Relaxed crystal structures

Mn3Fe2CoAs3 (Amm2), relaxed in PBE:
{"group": "Amm2", "cell": {"a": 3.453, "b": 10.858, "c": 6.227}, "sites": [["Mn", "2b", 0.5, 0, 0.593], ["Mn", "4e", 0.5, 0.2929, 0.6888], ["Co", "2a", 0, 0, 0.2491], ["Fe", "4d", 0, 0.1278, 0.8642], ["As", "4d", 0, 0.3355, -0.0127], ["As", "2b", 0.5, 0, 0.0028]]}
